Relaxed structures: InAs0.0625P0.9375/In0.4375Ga0.5625As on InP(001)

Each layer is strained to the substrate's lattice, and an alloy is one quasirandom cell.

A superlattice of the two layers (As26Ga14In34P22), relaxed in r2SCAN:
96
Lattice="8.3226 0 0 0 8.3226 0 0 0 35.1175" pbc="T T T"
In 8.306 4.182 0.714
In 4.219 8.3 0.731
In 8.263 8.303 0.673
In 4.176 4.181 0.769
P 2.065 4.163 2.201
P 6.256 4.178 2.235
As 2.064 8.321 2.198
P 6.257 8.304 2.239
In 2.074 2.12 3.723
In 6.249 2.082 3.694
In 2.073 6.202 3.729
In 6.249 6.239 3.727
P 4.168 2.086 5.177
P 8.316 2.086 5.189
P 0 6.236 5.204
P 4.161 6.236 5.19
In 0.003 0.003 6.662
In 4.159 0.002 6.657
In 4.164 4.158 6.666
In 8.32 4.157 6.671
P 2.08 0.001 8.137
P 6.243 0 8.133
P 2.08 4.159 8.137
P 6.243 4.16 8.133
In 2.076 2.08 9.612
In 6.247 2.086 9.603
In 2.076 6.241 9.613
In 6.247 6.235 9.604
P 4.166 2.09 11.064
P 8.319 2.09 11.092
P 4.167 6.231 11.07
P 8.318 6.231 11.096
In 4.199 0.003 12.514
In 8.286 0.002 12.553
In 0.002 4.158 12.595
In 4.161 4.157 12.554
P 6.221 0.011 14.042
P 6.22 4.15 14.046
As 2.102 0.004 14.057
P 2.104 4.157 14.059
In 6.195 2.08 15.54
In 6.199 6.243 15.497
In 2.128 2.119 15.586
In 2.13 6.204 15.572
P 8.298 6.236 16.92
P 8.311 2.085 16.958
P 4.174 2.08 17.132
P 4.196 6.242 17.095
Ga 4.189 4.18 18.381
In 8.289 4.176 18.394
Ga 4.181 8.3 18.407
In 8.302 8.306 18.383
As 2.187 4.245 19.789
As 2.171 8.238 19.825
As 6.151 0.004 19.902
As 6.128 4.159 19.884
Ga 2.136 6.224 21.234
Ga 6.189 6.229 21.247
In 2.129 2.097 21.283
Ga 6.18 2.097 21.267
As 0 6.16 22.538
As 8.207 2.176 22.657
As 4.163 6.242 22.675
As 4.27 2.077 22.797
Ga 4.19 4.197 24.081
Ga 8.278 4.206 24.053
Ga 4.199 8.284 24.092
In 8.285 8.291 24.081
As 2.082 4.165 25.374
As 2.189 0.004 25.468
As 6.224 4.27 25.494
As 6.133 8.221 25.587
In 2.151 2.11 27.004
In 6.186 2.107 27.012
In 2.139 6.219 26.998
Ga 6.184 6.222 27.002
As 8.218 6.24 28.351
As 0.01 2.081 28.475
As 4.27 6.22 28.566
As 4.167 2.096 28.69
Ga 4.201 4.197 30.014
In 8.29 4.203 29.971
Ga 4.204 8.282 29.992
In 8.287 8.279 29.969
As 2.171 4.275 31.395
As 2.175 8.206 31.384
As 6.158 4.163 31.501
As 6.153 8.318 31.506
In 2.111 2.077 32.832
Ga 6.199 2.087 32.866
Ga 2.121 6.242 32.857
Ga 6.209 6.233 32.868
As 0.001 6.235 34.179
As 4.25 2.089 34.334
As 8.224 2.087 34.251
As 4.166 6.23 34.259
